Crystal record: Cr3In8 (C2/m)

Cr3In8 was derived from Cr3Al8 (C2/m; itself a constructed crystal) by replacing Al by In.

The geometry is from r2SCAN (our DFT code, 500 eV cutoff) under symmetry constraints. Values from the hybrid HSE06 (our DFT code), PBEsol (our DFT code) and the machine-learned potential PET-OMat-S follow a separate relaxation.

Computing times, on virtual CPUs of a shared AMD EPYC server
Method | k-points | One run
r2SCAN (our DFT code) | 9×9×3 | 3.2 min on 2 CPUs
PBEsol (our DFT code) | 9×9×3 | 89 s on 2 CPUs
MS1 (VASP) | 9×9×3 | not given
r2SCAN+rVV10 (our DFT code) | 9×9×3 | 85 s on 2 CPUs
HSEsol (our DFT code) | 9×9×3 | 82 s on 16 CPUs
HSE06 (our DFT code) | 9×9×3 | 90 s on 16 CPUs
PET-OMat-S | n/a | under 1 s on 1 CPU
PBEsol+DMFT (w2dynamics) | 8×8×4 | not given
One run is the wall time to compute the 11-atom cell from scratch, at fixed geometry with those k-points, plus any analysis of its bands, orbitals and charges, which differs between methods. DMFT's k-points and times are for primitive cells, which can have fewer atoms, and one run covers its bands and all the iterations of its loop.

r2SCAN tends to overstate a metal's moments. HSE06 tends to make a metal's bands too wide and its moments too large, so a GGA is often nearer to measurement. The density of states is a broadened average over interpolated bands, and can be 20% or more from the value at the Fermi level itself. Bulk Cr3In8 was computed with parallel spins. At its relaxed geometry under PBEsol, the lower of two antiparallel starts ends about 130 meV per magnetic atom lower, so the moment, gap and stability given are not the ground state's.

data_Cr3In8
_symmetry_space_group_name_H-M 'C2/m'
_symmetry_Int_Tables_number 12
_cell_length_a 9.803
_cell_length_b 4.347
_cell_length_c 11.604
_cell_angle_alpha 90
_cell_angle_beta 100.27
_cell_angle_gamma 90
loop_
_atom_site_label
_atom_site_fract_x
_atom_site_fract_y
_atom_site_fract_z
In1 0.1821 0 0.2793
In2 0.7273 0 0.0878
In3 0.3676 0 0.5439
In4 0.4553 0 0.1814
Cr1 0 0 0
Cr2 0.0948 0 0.641

Property | r2SCAN | HSE06 | PBEsol | PET-OMat-S
Formation energy (eV/atom) | 0.150 | 0.073 | 0.350 | 0.299
Spin moment per atom (μB) | 1.11 | 1.17 | 0.91 | n/a
Volume per atom (Å³) | 22.11 | 22.74 | 20.55 | 22.21
Bulk modulus (GPa) | 52 | n/a | 49 | 45
Density of states within 0.4 eV of E_F (states/eV per atom) | 0.48 | 0.38 | 0.64 | n/a
Shear modulus (GPa) | 10 | n/a | 15 | 9

It has no band gap in r2SCAN. It has none in HSEsol or HSE06 either. Dynamical mean-field theory (PBEsol+DMFT in w2dynamics; U = 4.5 eV and J = 0.7 eV on Cr d) describes the paramagnet at 600 K. Such results depend on U and J. The paramagnet is a bad metal, in which d electrons of Cr scatter too strongly to form quasiparticles, so it has no mass enhancement. It has unscreened d moments of up to 4.4 μB.

At 0 K, PBEsol finds no imaginary vibration at the zone centre. In r2SCAN it is unstable against its elements.